Relaxed structures from a DFT study of these cases:
- dichlorobis(cyclopentadienyl)hafnium adsorbed on β-Si3N4(0001) with 6.0 OH and 6.0 NH per nm²
- the reaction O-H* + HfCp2Cl2 → O-Hf(C5H5)2Cl* + HCl (HfCp2Cl2 = dichlorobis(cyclopentadienyl)hafnium) on β-Si3N4(0001) with 6.0 OH and 6.0 NH per nm²
- the reaction O-H* + HfCp2Cl2 → O-Hf(C5H5)Cl2* + CpH (HfCp2Cl2 = dichlorobis(cyclopentadienyl)hafnium) on β-Si3N4(0001) with 6.0 OH and 6.0 NH per nm²

They can include metastable forms and reference structures, such as a clean host or a free molecule. Learned potentials proposed many of the starting structures, and made any amorphous part.

A slab (C10Cl2H46HfN60O9Si45), relaxed in r2SCAN+rVV10 with the first 60 atoms held:
173
Lattice="13.1581 0 0 -6.5791 11.3953 0 0 0 30" pbc="T T F"
H 10.907 0.976 6
H 6.859 1.361 6
H 1.971 1.461 6
H 4.328 4.775 6
H 0.28 5.159 6
H 8.55 5.26 6
H -2.251 8.573 6
H 6.859 8.958 6
H 1.971 9.058 6
H 4.546 1.866 6.36
H -0.657 2.727 6.36
H 9.268 3.005 6.359
H -2.033 5.664 6.36
H 5.922 6.525 6.36
H 2.69 6.803 6.359
H 4.546 9.463 6.36
H -0.657 10.323 6.36
H -3.89 10.602 6.359
N 8.772 0 7.197
Si 10.487 0.212 7.197
Si 7.731 1.378 7.197
Si 1.52 2.207 7.197
N -0.203 2.392 7.197
N 4.609 2.426 7.197
N 8.752 2.779 7.197
N 2.193 3.798 7.197
Si 3.908 4.011 7.197
Si 1.152 5.177 7.197
Si 8.099 6.006 7.197
N -1.97 6.225 7.197
N 6.376 6.19 7.197
N 2.173 6.577 7.197
N -4.386 7.597 7.197
Si -2.672 7.809 7.197
Si 7.731 8.975 7.197
Si 1.52 9.804 7.197
N -0.203 9.989 7.197
N 4.609 10.023 7.197
N -4.406 10.375 7.197
N 4.386 0 8.649
N 10.985 1.02 8.649
N 1.97 1.372 8.649
N 6.782 1.406 8.649
Si 5.059 1.591 8.649
Si -1.152 2.42 8.649
Si 9.251 3.586 8.649
N -2.193 3.798 8.649
N 4.406 4.818 8.649
N 0.203 5.205 8.649
N 8.549 5.171 8.649
Si -1.52 5.39 8.649
Si 5.427 6.218 8.649
Si 2.672 7.384 8.649
N 4.386 7.597 8.649
N -2.173 8.617 8.649
N 1.97 8.969 8.649
N 6.782 9.003 8.649
Si 5.059 9.188 8.649
Si -1.152 10.017 8.649
Si -3.908 11.183 8.649
Si 10.494 0.195 10.096
Si 7.74 1.387 10.097
Si 1.505 2.208 10.1
N -0.22 2.398 10.097
N 4.619 2.41 10.105
N 8.763 2.79 10.098
N 2.191 3.797 10.117
Si 3.912 3.996 10.098
Si 1.161 5.188 10.096
Si 8.082 6.01 10.097
N -1.969 6.209 10.096
N 6.356 6.194 10.101
N 2.186 6.589 10.099
N -4.387 7.599 10.119
Si -2.666 7.798 10.099
Si 7.741 8.991 10.1
Si 1.504 9.805 10.097
N -0.222 9.995 10.101
N 4.615 10.003 10.102
N -4.39 10.391 10.104
N 2.195 11.393 10.115
N 11.002 0.99 11.546
N 4.399 4.799 11.547
N 0.216 5.231 11.545
N 8.521 5.177 11.548
N 1.94 8.97 11.548
N 1.937 1.376 11.556
N 6.807 1.419 11.553
Si 5.086 1.597 11.577
Si -1.169 2.407 11.554
Si 9.241 3.608 11.557
N 10.96 3.797 11.649
Si -1.504 5.382 11.554
Si 5.411 6.198 11.566
Si 2.665 7.402 11.562
N -2.161 8.591 11.552
N 6.805 9.028 11.555
Si 5.085 9.18 11.565
Si -1.166 10.007 11.566
Si -3.909 11.206 11.57
N 4.39 0.008 11.663
N 4.386 7.596 11.664
Si 10.481 0.215 13.01
Si 7.752 1.356 13.007
Si 1.523 2.224 13.017
N -0.182 2.431 12.962
N 4.587 2.471 12.969
N 8.763 2.739 12.966
Si 3.879 4.022 13.015
Si 1.144 5.166 13.013
Si 8.111 6.017 13.016
N -2.019 6.227 12.961
N 6.411 6.209 12.966
N 2.171 6.542 12.972
Si -2.686 7.808 13.014
Si 7.74 8.96 13.023
Si 1.533 9.815 13.011
N -0.169 10.022 12.973
N 4.58 10.034 12.975
N -4.39 10.334 12.976
N 2.178 3.805 13.137
N -4.385 7.595 13.144
N 2.21 11.385 13.118
H 9.534 2.654 13.627
H -0.484 3.155 13.614
H -2.494 5.606 13.616
H 2.949 6.432 13.623
H 4.104 9.415 13.63
H 4.307 1.858 13.733
H 6.083 6.883 13.654
H -3.631 10.267 13.656
H -0.493 10.712 13.653
H 11.845 1.417 14.219
H -0.577 5.761 14.22
H 1.872 8.033 14.226
H 6.026 9.561 14.231
H 1.879 0.462 14.289
O 10.936 1.085 14.317
H 8.424 4.247 14.269
O 4.266 4.926 14.321
O 0.161 5.134 14.318
O 8.638 5.191 14.324
O -2.219 8.63 14.337
O 6.762 8.934 14.331
H -1.326 8.999 14.263
O 2.044 8.986 14.325
O 6.86 1.258 14.357
O 1.983 1.423 14.356
H 5.21 5.115 14.399
H 6.326 2.013 14.635
Cl -2.167 11.379 15.794
H 2.403 2.544 16.64
Cl 5.939 3.277 16.56
H 0.431 10.343 16.65
H 8.2 1.309 16.905
C 0.39 10.974 17.523
C 2.788 2.253 17.607
H 2.188 0.116 17.731
C 7.604 0.823 17.66
Hf 5.12 1.292 17.681
C 2.68 0.964 18.181
H 3.797 4.093 18.33
C 3.527 3.062 18.496
C -0.356 10.723 18.704
C 7.27 1.35 18.936
H -0.96 9.85 18.898
H 7.591 2.302 19.33
C 3.382 0.964 19.404
C 6.441 0.412 19.59
C 3.917 2.27 19.598
H 3.486 0.125 20.075
H 4.498 2.602 20.446
H 6.027 0.514 20.58

A slab (C10ClH45HfN60O9Si45), relaxed in r2SCAN+rVV10 with the first 60 atoms held:
171
Lattice="13.1581 0 0 -6.5791 11.3953 0 0 0 30" pbc="T T F"
H 10.907 0.976 6
H 6.859 1.361 6
H 1.971 1.461 6
H 4.328 4.775 6
H 0.28 5.159 6
H 8.55 5.26 6
H -2.251 8.573 6
H 6.859 8.958 6
H 1.971 9.058 6
H 4.546 1.866 6.36
H -0.657 2.727 6.36
H 9.268 3.005 6.359
H -2.033 5.664 6.36
H 5.922 6.525 6.36
H 2.69 6.803 6.359
H 4.546 9.463 6.36
H -0.657 10.323 6.36
H -3.89 10.602 6.359
N 8.772 0 7.197
Si 10.487 0.212 7.197
Si 7.731 1.378 7.197
Si 1.52 2.207 7.197
N -0.203 2.392 7.197
N 4.609 2.426 7.197
N 8.752 2.779 7.197
N 2.193 3.798 7.197
Si 3.908 4.011 7.197
Si 1.152 5.177 7.197
Si 8.099 6.006 7.197
N -1.97 6.225 7.197
N 6.376 6.19 7.197
N 2.173 6.577 7.197
N -4.386 7.597 7.197
Si -2.672 7.809 7.197
Si 7.731 8.975 7.197
Si 1.52 9.804 7.197
N -0.203 9.989 7.197
N 4.609 10.023 7.197
N -4.406 10.375 7.197
N 4.386 0 8.649
N 10.985 1.02 8.649
N 1.97 1.372 8.649
N 6.782 1.406 8.649
Si 5.059 1.591 8.649
Si -1.152 2.42 8.649
Si 9.251 3.586 8.649
N -2.193 3.798 8.649
N 4.406 4.818 8.649
N 0.203 5.205 8.649
N 8.549 5.171 8.649
Si -1.52 5.39 8.649
Si 5.427 6.218 8.649
Si 2.672 7.384 8.649
N 4.386 7.597 8.649
N -2.173 8.617 8.649
N 1.97 8.969 8.649
N 6.782 9.003 8.649
Si 5.059 9.188 8.649
Si -1.152 10.017 8.649
Si -3.908 11.183 8.649
N 8.772 0.003 10.115
Si 10.492 0.203 10.097
Si 7.74 1.393 10.099
Si 1.506 2.207 10.097
N -0.218 2.402 10.098
N 4.613 2.403 10.103
N 8.767 2.791 10.099
N 2.193 3.797 10.122
Si 3.914 3.993 10.097
Si 1.158 5.187 10.101
Si 8.085 6.008 10.097
N -1.961 6.213 10.107
N 6.359 6.197 10.095
N 2.187 6.585 10.097
N -4.386 7.597 10.12
Si -2.666 7.801 10.121
Si 7.743 8.985 10.091
Si 1.506 9.809 10.089
N -0.222 9.983 10.104
N 4.616 10.012 10.095
N -4.389 10.385 10.096
N 11.001 1.005 11.542
N 1.947 1.369 11.547
N 4.419 4.792 11.546
N 8.517 5.17 11.545
N 1.979 8.982 11.521
N 6.799 9.026 11.535
N 6.8 1.423 11.55
Si 5.082 1.574 11.566
Si -1.162 2.416 11.561
Si 9.244 3.603 11.564
N 0.221 5.23 11.558
Si -1.504 5.397 11.579
Si 5.412 6.206 11.553
Si 2.671 7.405 11.552
N -2.186 8.591 11.597
Si 5.078 9.19 11.554
Si -1.153 9.978 11.58
Si -3.904 11.194 11.557
N -2.192 3.805 11.667
N 4.388 7.601 11.654
N -2.185 11.38 11.672
N -0.12 9.948 12.94
Si 10.484 0.235 13.011
Si 7.727 1.347 13.019
Si 1.544 2.22 13.009
N -0.159 2.425 12.964
N 4.573 2.437 12.97
N 8.755 2.727 12.964
Si 3.901 4.015 13.012
Si 1.157 5.16 13.02
Si 8.102 6.007 13.01
N -2.009 6.241 12.992
N 6.399 6.231 12.957
N 2.191 6.536 12.97
Si 7.728 8.936 12.995
Si 1.573 9.818 12.986
N 4.589 10.055 12.963
N -4.397 10.319 12.968
N 8.789 0.007 13.133
N 2.203 3.8 13.144
Si -2.674 7.822 13.099
N 8.764 7.583 13.151
H 4.109 1.817 13.632
H 9.519 2.646 13.635
H -0.464 3.133 13.632
H 2.983 6.406 13.601
H 6.099 6.957 13.607
H 4.082 9.443 13.606
H -3.599 10.198 13.591
H -2.43 5.617 13.681
H -0.591 10.239 13.787
H 1.902 0.412 14.142
H 2.072 8.043 14.144
H 5.974 9.542 14.146
H 8.382 4.19 14.185
H 5.276 5.217 14.21
O 2.213 9 14.247
O 10.937 1.098 14.32
O 6.769 1.326 14.34
O 2.06 1.361 14.302
H 11.855 1.407 14.254
H 6.037 1.957 14.258
O 4.366 4.888 14.312
O 0.21 5.095 14.347
O 8.546 5.14 14.309
H -0.549 5.698 14.346
O 6.713 8.917 14.276
O -2.257 8.622 14.453
H 0.542 7.591 15.29
H -4.674 10.138 15.484
H 0.199 10.264 15.679
C 0.247 8.081 16.2
H 7.876 7.67 16.272
Cl -2.523 5.981 16.398
C 0.024 9.469 16.388
C -4.353 9.679 16.4
Hf -2.199 8.364 16.473
C -4.697 8.385 16.827
H -3.11 11.27 17.339
C -0.046 7.424 17.409
C -3.522 10.272 17.379
H 0.004 6.361 17.57
C -0.428 9.657 17.709
C -4.107 8.182 18.102
H -0.68 10.605 18.159
C -0.484 8.389 18.34
C -3.404 9.35 18.451
H -4.169 7.278 18.687
H -0.79 8.194 19.356
H -2.856 9.512 19.365

A slab (C10ClH45HfN60O9Si45), relaxed in r2SCAN+rVV10 with the first 60 atoms held:
171
Lattice="13.1581 0 0 -6.5791 11.3953 0 0 0 30" pbc="T T F"
H 10.907 0.976 6
H 6.859 1.361 6
H 1.971 1.461 6
H 4.328 4.775 6
H 0.28 5.159 6
H 8.55 5.26 6
H -2.251 8.573 6
H 6.859 8.958 6
H 1.971 9.058 6
H 4.546 1.866 6.36
H -0.657 2.727 6.36
H 9.268 3.005 6.359
H -2.033 5.664 6.36
H 5.922 6.525 6.36
H 2.69 6.803 6.359
H 4.546 9.463 6.36
H -0.657 10.323 6.36
H -3.89 10.602 6.359
N 8.772 0 7.197
Si 10.487 0.212 7.197
Si 7.731 1.378 7.197
Si 1.52 2.207 7.197
N -0.203 2.392 7.197
N 4.609 2.426 7.197
N 8.752 2.779 7.197
N 2.193 3.798 7.197
Si 3.908 4.011 7.197
Si 1.152 5.177 7.197
Si 8.099 6.006 7.197
N -1.97 6.225 7.197
N 6.376 6.19 7.197
N 2.173 6.577 7.197
N -4.386 7.597 7.197
Si -2.672 7.809 7.197
Si 7.731 8.975 7.197
Si 1.52 9.804 7.197
N -0.203 9.989 7.197
N 4.609 10.023 7.197
N -4.406 10.375 7.197
N 4.386 0 8.649
N 10.985 1.02 8.649
N 1.97 1.372 8.649
N 6.782 1.406 8.649
Si 5.059 1.591 8.649
Si -1.152 2.42 8.649
Si 9.251 3.586 8.649
N -2.193 3.798 8.649
N 4.406 4.818 8.649
N 0.203 5.205 8.649
N 8.549 5.171 8.649
Si -1.52 5.39 8.649
Si 5.427 6.218 8.649
Si 2.672 7.384 8.649
N 4.386 7.597 8.649
N -2.173 8.617 8.649
N 1.97 8.969 8.649
N 6.782 9.003 8.649
Si 5.059 9.188 8.649
Si -1.152 10.017 8.649
Si -3.908 11.183 8.649
N 8.773 0.005 10.112
Si 10.493 0.201 10.097
Si 7.741 1.393 10.096
Si 1.507 2.207 10.096
N -0.217 2.396 10.097
N 4.613 2.403 10.102
N 8.771 2.79 10.096
N 2.197 3.794 10.114
Si 3.915 3.993 10.097
Si 1.163 5.183 10.099
Si 8.079 6.008 10.093
N -1.96 6.217 10.103
N 6.355 6.198 10.099
N 2.18 6.591 10.103
N 8.766 7.596 10.118
Si -2.672 7.801 10.11
Si 7.737 8.986 10.096
Si 1.512 9.81 10.098
N -0.22 9.985 10.107
N 4.614 10.008 10.098
N -4.393 10.385 10.098
N 11.005 0.998 11.546
N 1.943 1.366 11.546
N 6.801 1.431 11.547
N 4.415 4.792 11.545
N 0.226 5.193 11.549
N 8.518 5.168 11.536
N 1.989 8.998 11.543
N 6.79 9.027 11.545
Si 5.082 1.582 11.567
Si -1.159 2.413 11.559
Si 9.258 3.608 11.553
Si -1.488 5.399 11.568
Si 5.404 6.204 11.559
Si 2.652 7.404 11.573
N -2.208 8.609 11.574
Si 5.066 9.182 11.56
Si -1.159 9.983 11.575
Si -3.906 11.195 11.557
N -2.183 3.808 11.659
N 4.377 7.595 11.667
N -2.187 11.387 11.677
N -1.992 6.275 12.949
N -0.138 9.94 12.943
Si 10.476 0.228 13.01
Si 7.738 1.365 13.007
Si 1.54 2.212 13.009
N -0.165 2.418 12.969
N 4.574 2.449 12.967
N 8.777 2.735 12.954
Si 3.89 4.027 13.014
Si 1.15 5.149 13.018
Si 8.109 6.001 12.997
N 6.404 6.216 12.959
N 2.133 6.538 12.96
Si 7.723 8.947 13.002
Si 1.551 9.818 13.01
N 4.578 10.044 12.975
N -4.403 10.324 12.968
N 8.782 0.012 13.119
N 2.199 3.785 13.128
N 8.751 7.584 13.137
Si -2.695 7.818 13.052
H 4.11 1.835 13.635
H 9.549 2.638 13.613
H -0.474 3.126 13.633
H 6.095 6.921 13.625
H 4.107 9.424 13.635
H -3.619 10.21 13.609
H -2.16 5.66 13.736
H 2.793 6.618 13.728
H -0.615 10.167 13.805
H 1.873 0.398 14.145
H 11.857 1.403 14.225
H 6.063 2.034 14.233
H 8.423 4.189 14.158
H 5.27 5.187 14.241
H 6.017 9.558 14.224
O 10.942 1.089 14.32
O 2.044 1.346 14.305
O 6.795 1.405 14.332
O 4.355 4.874 14.328
O 0.183 5.034 14.333
O 8.577 5.141 14.301
O 6.759 8.936 14.327
O 2.125 9.075 14.348
O -2.304 8.633 14.41
H 1.578 8.386 14.749
H 4.631 0.04 14.787
H -0.036 5.854 14.799
H 8.308 7.447 15.719
C -1.811 11.128 15.812
H -2.884 5.639 15.874
H 0.372 10.719 15.924
Cl 0.149 7.563 16.301
Hf -2.043 8.676 16.38
C -0.596 10.741 16.402
C -4.144 7.344 16.527
C -3.09 6.405 16.602
H -3.881 11.249 16.624
C -2.84 11.004 16.775
C -4.086 8.156 17.68
C -2.4 6.619 17.817
C -0.862 10.405 17.757
H -4.761 8.965 17.915
C -2.236 10.597 17.992
H -1.538 6.069 18.155
C -3.007 7.7 18.485
H -0.13 10.065 18.474
H -2.748 10.447 18.928
H -2.705 8.101 19.439

A slab (C5Cl2H40HfN60O9Si45), relaxed in r2SCAN+rVV10 with the first 60 atoms held:
162
Lattice="13.1581 0 0 -6.5791 11.3953 0 0 0 30" pbc="T T F"
H 10.907 0.976 6
H 6.859 1.361 6
H 1.971 1.461 6
H 4.328 4.775 6
H 0.28 5.159 6
H 8.55 5.26 6
H -2.251 8.573 6
H 6.859 8.958 6
H 1.971 9.058 6
H 4.546 1.866 6.36
H -0.657 2.727 6.36
H 9.268 3.005 6.359
H -2.033 5.664 6.36
H 5.922 6.525 6.36
H 2.69 6.803 6.359
H 4.546 9.463 6.36
H -0.657 10.323 6.36
H -3.89 10.602 6.359
N 8.772 0 7.197
Si 10.487 0.212 7.197
Si 7.731 1.378 7.197
Si 1.52 2.207 7.197
N -0.203 2.392 7.197
N 4.609 2.426 7.197
N 8.752 2.779 7.197
N 2.193 3.798 7.197
Si 3.908 4.011 7.197
Si 1.152 5.177 7.197
Si 8.099 6.006 7.197
N -1.97 6.225 7.197
N 6.376 6.19 7.197
N 2.173 6.577 7.197
N -4.386 7.597 7.197
Si -2.672 7.809 7.197
Si 7.731 8.975 7.197
Si 1.52 9.804 7.197
N -0.203 9.989 7.197
N 4.609 10.023 7.197
N -4.406 10.375 7.197
N 4.386 0 8.649
N 10.985 1.02 8.649
N 1.97 1.372 8.649
N 6.782 1.406 8.649
Si 5.059 1.591 8.649
Si -1.152 2.42 8.649
Si 9.251 3.586 8.649
N -2.193 3.798 8.649
N 4.406 4.818 8.649
N 0.203 5.205 8.649
N 8.549 5.171 8.649
Si -1.52 5.39 8.649
Si 5.427 6.218 8.649
Si 2.672 7.384 8.649
N 4.386 7.597 8.649
N -2.173 8.617 8.649
N 1.97 8.969 8.649
N 6.782 9.003 8.649
Si 5.059 9.188 8.649
Si -1.152 10.017 8.649
Si -3.908 11.183 8.649
N 8.775 0.001 10.115
Si 10.493 0.202 10.102
Si 7.74 1.388 10.098
Si 1.501 2.21 10.095
N -0.223 2.401 10.101
N 4.614 2.406 10.101
N 8.763 2.793 10.102
N 2.195 3.796 10.116
Si 3.915 3.994 10.097
Si 1.163 5.186 10.097
Si 8.086 6.008 10.1
N -1.96 6.216 10.101
N 6.359 6.195 10.102
N 2.186 6.588 10.102
N 8.768 7.599 10.116
Si -2.671 7.799 10.095
Si 7.736 8.988 10.096
Si 1.51 9.807 10.098
N -0.219 9.985 10.098
N 4.612 10.006 10.098
N -4.396 10.387 10.097
N 1.94 1.373 11.544
N 6.796 1.392 11.54
N 4.418 4.793 11.548
N 0.225 5.213 11.549
N -2.191 8.612 11.545
N 1.964 8.979 11.545
N 6.789 9.03 11.545
N 10.996 1 11.552
Si 5.086 1.58 11.562
Si -1.172 2.414 11.566
Si 9.24 3.601 11.571
N 8.537 5.186 11.556
Si -1.494 5.394 11.565
Si 5.415 6.202 11.566
Si 2.66 7.401 11.569
Si 5.065 9.187 11.563
Si -1.157 10.001 11.563
Si -3.913 11.204 11.553
N -2.194 3.811 11.664
N 4.384 7.593 11.672
N -2.196 11.391 11.67
N 8.705 2.734 12.931
N -0.147 9.98 12.937
Si 10.468 0.242 13.028
Si 7.727 1.351 13.014
Si 1.534 2.216 13.007
N -0.167 2.422 12.967
N 4.579 2.445 12.964
Si 3.896 4.018 13.011
Si 1.154 5.146 13.014
Si 8.121 6.014 13.01
N 6.415 6.211 12.976
N -1.99 6.279 12.957
N 2.157 6.534 12.976
Si -2.697 7.827 12.994
Si 7.717 8.963 13.005
Si 1.543 9.815 13.01
N 4.565 10.048 12.969
N -4.41 10.339 12.966
N 2.202 3.788 13.129
N 8.758 7.608 13.125
N 2.196 11.394 13.144
H 4.112 1.827 13.625
H -0.485 3.116 13.642
H 6.107 6.93 13.63
H 4.09 9.43 13.626
H -3.623 10.235 13.603
H -2.32 5.645 13.678
H 2.912 6.473 13.658
H -0.557 10.461 13.729
H 9.126 3.036 13.802
H 1.858 0.41 14.154
H 5.272 5.184 14.237
H 6.003 9.559 14.217
O 6.762 1.325 14.336
O 2.045 1.356 14.304
H 11.865 1.379 14.26
H 6.073 2.006 14.274
O 4.353 4.88 14.32
O 0.206 5.031 14.339
O 8.661 5.166 14.312
O -2.274 8.678 14.331
O 6.75 8.942 14.322
O 2.071 9.02 14.34
O 10.956 1.056 14.351
H 1.794 8.094 14.362
H -0.258 5.828 14.615
H 8.768 5.701 15.111
H 4.317 0.21 15.159
C -2.157 11.134 16.124
Hf -2.043 8.661 16.239
H 0.051 11 16.364
Cl -0.083 7.397 16.537
H -4.275 10.803 16.741
C -0.936 10.814 16.763
Cl -3.774 7.2 16.915
C -3.22 10.714 16.958
C -1.247 10.22 18.014
C -2.653 10.157 18.134
H -0.528 9.85 18.729
H -3.204 9.733 18.959

A slab (C10Cl2H46HfN60O9Si45), relaxed in r2SCAN+rVV10 with the first 60 atoms held:
173
Lattice="13.1581 0 0 -6.5791 11.3953 0 0 0 30" pbc="T T F"
H 10.907 0.976 6
H 6.859 1.361 6
H 1.971 1.461 6
H 4.328 4.775 6
H 0.28 5.159 6
H 8.55 5.26 6
H -2.251 8.573 6
H 6.859 8.958 6
H 1.971 9.058 6
H 4.546 1.866 6.36
H -0.657 2.727 6.36
H 9.269 3.005 6.359
H -2.033 5.664 6.36
H 5.922 6.525 6.36
H 2.689 6.803 6.359
H 4.546 9.463 6.36
H -0.657 10.323 6.36
H -3.89 10.602 6.359
N 8.772 0 7.197
Si 10.487 0.212 7.197
Si 7.731 1.379 7.197
Si 1.52 2.207 7.197
N -0.203 2.392 7.197
N 4.609 2.426 7.197
N 8.752 2.779 7.197
N 2.193 3.798 7.197
Si 3.908 4.011 7.197
Si 1.152 5.177 7.197
Si 8.099 6.006 7.197
N -1.97 6.225 7.197
N 6.376 6.191 7.197
N 2.173 6.577 7.197
N -4.386 7.597 7.197
Si -2.672 7.809 7.197
Si 7.731 8.975 7.197
Si 1.52 9.804 7.197
N -0.203 9.989 7.197
N 4.609 10.023 7.197
N -4.406 10.375 7.197
N 4.386 0 8.649
N 10.985 1.02 8.649
N 1.97 1.372 8.649
N 6.783 1.406 8.649
Si 5.059 1.591 8.649
Si -1.152 2.42 8.649
Si 9.251 3.586 8.649
N -2.193 3.799 8.649
N 4.406 4.818 8.649
N 0.203 5.205 8.649
N 8.549 5.171 8.649
Si -1.52 5.389 8.649
Si 5.427 6.218 8.649
Si 2.672 7.384 8.649
N 4.386 7.597 8.649
N -2.173 8.617 8.649
N 1.97 8.969 8.649
N 6.782 9.003 8.649
Si 5.059 9.188 8.649
Si -1.152 10.017 8.649
Si -3.908 11.183 8.649
N 8.761 0.002 10.102
Si 10.482 0.202 10.095
Si 7.741 1.392 10.095
Si 1.515 2.209 10.109
N -0.21 2.38 10.1
N 4.602 2.409 10.101
N 8.755 2.793 10.092
N 2.197 3.803 10.117
Si 3.909 4.006 10.092
Si 1.163 5.194 10.096
Si 8.088 6.006 10.097
N -1.964 6.206 10.098
N 6.361 6.192 10.097
N 2.195 6.588 10.101
N -4.385 7.594 10.113
Si -2.666 7.792 10.104
Si 7.735 8.978 10.101
Si 1.506 9.805 10.098
N -0.224 9.989 10.107
N 4.619 10.014 10.101
N -4.413 10.392 10.1
N 10.944 1.02 11.532
Si 5.076 1.528 11.505
N 4.433 4.796 11.546
N 0.222 5.219 11.543
N 8.523 5.167 11.544
N 1.983 8.988 11.537
N 2.009 1.407 11.574
N 6.784 1.441 11.554
Si -1.165 2.384 11.558
Si 9.256 3.599 11.55
N -2.184 3.787 11.642
Si -1.498 5.37 11.555
Si 5.425 6.226 11.558
Si 2.675 7.416 11.562
N -2.181 8.577 11.569
N 6.797 8.979 11.553
Si 5.079 9.209 11.578
Si -1.164 9.973 11.577
Si -3.931 11.19 11.567
N -2.207 11.374 11.636
N 4.395 7.607 11.666
N -0.154 2.36 12.936
N 8.763 2.737 12.943
N 2.178 6.521 12.941
N -0.155 9.972 12.939
N 4.608 10.113 12.947
N -4.427 10.314 12.946
Si 10.454 0.243 13.012
Si 7.747 1.364 13.009
N 4.59 2.431 13.012
Si 3.85 4.095 13.002
Si 1.143 5.159 13.008
Si 8.119 5.995 13.016
N -2.009 6.21 12.959
N 6.407 6.2 12.979
Si -2.685 7.783 13.032
Si 7.73 8.942 13.011
Si 1.534 9.805 13.012
Si 1.527 2.198 13.056
N 2.194 3.799 13.121
N 8.772 7.574 13.14
N 2.17 11.389 13.087
H 4.009 1.8 13.589
H 5.463 2.462 13.587
H 9.526 2.642 13.615
H -2.446 5.583 13.632
H 6.126 6.945 13.619
H 2.842 6.594 13.706
H -3.801 10.484 13.729
H -0.625 2.73 13.753
H 4.678 9.595 13.815
H -0.671 9.884 13.81
H 5.311 5.221 14.158
O 10.729 1.19 14.296
O 6.821 1.65 14.327
H 8.437 4.215 14.256
O 4.432 4.824 14.329
O 0.214 5.146 14.348
O 8.624 5.165 14.326
H -0.526 5.771 14.282
O 6.689 8.876 14.281
O 2.088 1.474 14.388
H 1.63 8.137 14.446
O -2.11 8.514 14.366
O 2.006 9.019 14.361
H 6.3 0.946 14.756
H 11.497 1.18 14.892
H -2.716 8.829 15.05
H 7.123 8.968 15.145
H 0.099 0.14 15.196
Cl 4.528 0.004 15.279
H -0.07 2.884 15.588
C -0.039 0.671 16.144
Hf 2.306 0.784 16.245
C -0.425 2.076 16.212
H 4.345 3.138 16.547
Cl -4.455 9.729 16.598
H 1.775 3.735 17.031
C 12.441 0.027 17.241
C 3.683 2.602 17.213
C -1.236 2.242 17.319
C 2.33 2.918 17.468
H 5.905 10.364 17.455
H -1.624 3.187 17.674
C 11.734 0.979 17.946
H 4.959 0.939 17.968
C 4.008 1.446 17.972
C 1.813 1.947 18.364
C 2.859 1.052 18.686
H 0.794 1.889 18.712
H 11.15 0.802 18.837
H 2.775 0.185 19.324
